Relaxed point defects in Ca4Rh7As6 (Im-3m)

Each is one defect in a periodic cell, named by the atoms that it adds and removes. Nearby atoms may have rearranged, and its site needn't be the most stable one. Unless it was free, the lattice is the bulk crystal's, which may come from another functional.

One Ca vacancy (As24Ca15Rh28), relaxed in r2SCAN:
67
Lattice="-8.3424 -8.3424 0 -8.3424 0 8.3424 16.6849 16.6849 -16.6849" pbc="T T T"
Rh 8.346 8.346 -16.681
As 12.447 12.447 -15.166
Ca 14.599 14.599 -14.599
As 8.409 8.409 -14.032
As 9.861 12.447 -12.58
As 4.179 6.876 -12.506
Rh 6.274 8.348 -12.527
Rh 8.377 10.428 -12.548
Rh 12.51 12.51 -12.518
As 8.347 8.347 -11.063
Ca 6.266 6.266 -10.419
Rh 4.158 8.348 -10.411
Ca 6.257 10.428 -10.428
Ca 10.429 10.429 -10.428
Rh 8.355 12.508 -10.445
Ca 10.428 14.599 -10.428
As 4.179 4.179 -9.809
As 8.334 13.98 -8.351
Rh 2.086 4.172 -8.344
Rh 4.158 6.274 -8.337
As 5.621 8.347 -8.337
Rh 8.342 8.342 -8.343
As 2.653 8.409 -8.276
Rh 4.136 10.428 -8.308
As 8.337 11.037 -8.348
Rh 6.239 12.508 -8.33
As 4.176 4.176 -6.866
Ca 2.086 2.086 -6.257
Rh -0.001 4.172 -6.257
Ca 2.085 6.257 -6.257
Ca 6.257 6.257 -6.257
Rh 4.136 8.377 -6.257
Ca 6.257 10.429 -6.256
As -0.005 -0.005 -5.648
Rh -4.17 -4.17 -4.17
Rh -2.103 0.013 -4.177
Rh -0.001 2.086 -4.17
As -1.466 4.179 -4.163
As 1.477 4.176 -4.166
Rh 0.005 6.274 -4.184
As 4.166 6.892 -4.176
Rh 2.086 8.377 -4.206
As 4.105 9.861 -4.238
As -0.008 -0.008 -2.705
Ca -2.095 -2.095 -2.095
Rh -4.177 0.013 -2.103
Ca -2.086 2.086 -2.086
Ca 2.085 2.085 -2.086
Rh 0.005 4.158 -2.068
Ca 2.086 6.257 -2.086
As -4.176 -4.176 -1.45
Rh -6.257 -4.206 0.035
As -8.337 -2.721 0.005
Rh -4.177 -2.103 0.013
As -5.648 -0.005 -0.005
As -2.705 -0.008 -0.008
Rh -4.17 2.086 -0.001
Rh -2.068 4.158 0.005
As -8.276 -5.69 0.066
Rh -8.308 -4.206 2.086
Ca -6.256 -2.085 2.086
Rh -4.17 -0.001 2.086
Ca -2.086 2.085 2.085
As -12.508 -6.866 4.176
As -9.793 -4.176 4.166
Rh -8.33 -2.103 4.166
Rh -6.257 -0.001 4.172
